Relaxed structures: Im-3m Na(111) on Pm-3m YB6(111)

1 cell of Na(111) on 1 of YB6(111), with [01-1] along [10-1]; the film is strained by −2.3% and −2.3% in the plane and +1.8% along its normal. The learned potential PET-MAD placed the film on the substrate, for up to three pairs of terminations. DFT then relaxed up to 6 Å on each side of the interface, with the rest of the substrate held and the rest of the film rigid, and the same atoms of each slab alone.

The interface (B30Na10Y5), relaxed in r2SCAN+rVV10:
45
Lattice="5.7783 0 0 -2.8891 5.0042 0 0 0 35.84" pbc="T T F"
B 0.805 0.461 6.787
B 4.979 0.457 6.793
B 2.894 4.079 6.79
Y -0.009 3.337 7.375
B 2.036 1.175 7.516
B 3.747 1.173 7.518
B 2.892 2.652 7.516
B 2.888 0.673 8.973
B 2.029 2.165 8.971
B 3.75 2.163 8.973
Y 0.002 0.001 9.47
B -0.88 2.828 9.91
B 0.878 2.829 9.909
B -0.002 4.349 9.91
B 0.001 2.334 11.319
B -0.866 3.837 11.319
B 0.868 3.836 11.319
Y 2.889 1.668 11.774
B 0.003 1.004 12.264
B -2.017 4.501 12.265
B 2.021 4.499 12.263
B 0.88 0.503 13.681
B 4.912 0.499 13.682
B 2.894 3.989 13.68
Y -0.004 3.339 14.268
B 2.026 1.159 14.637
B 3.771 1.158 14.639
B 2.899 2.669 14.636
B 2.899 0.651 16.073
B 2.026 2.167 16.073
B 3.776 2.167 16.072
Y -2.876 4.997 16.312
B -0.809 2.858 16.928
B 0.83 2.858 16.926
B 0.008 4.276 16.929
Na 2.901 1.661 18.543
Na 0.015 3.325 19.532
Na -2.857 4.983 20.706
Na 2.934 1.638 22.057
Na 0.057 3.299 23.212
Na -2.832 4.966 24.447
Na 2.946 1.629 25.721
Na 0.057 3.297 27.008
Na -2.835 4.968 28.003
Na 2.951 1.637 29.282

The strained slab of Im-3m Na(111) alone (Na10), relaxed in r2SCAN+rVV10:
10
Lattice="5.7783 0 0 -2.8891 5.0042 0 0 0 24" pbc="T T F"
Na 2.991 1.581 6.585
Na 0.089 3.254 7.942
Na -2.801 4.913 8.882
Na 2.982 1.591 10.197
Na 0.094 3.257 11.505
Na -2.792 4.945 12.58
Na 2.986 1.608 13.854
Na 0.096 3.275 15.14
Na -2.795 4.947 16.136
Na 2.991 1.616 17.415
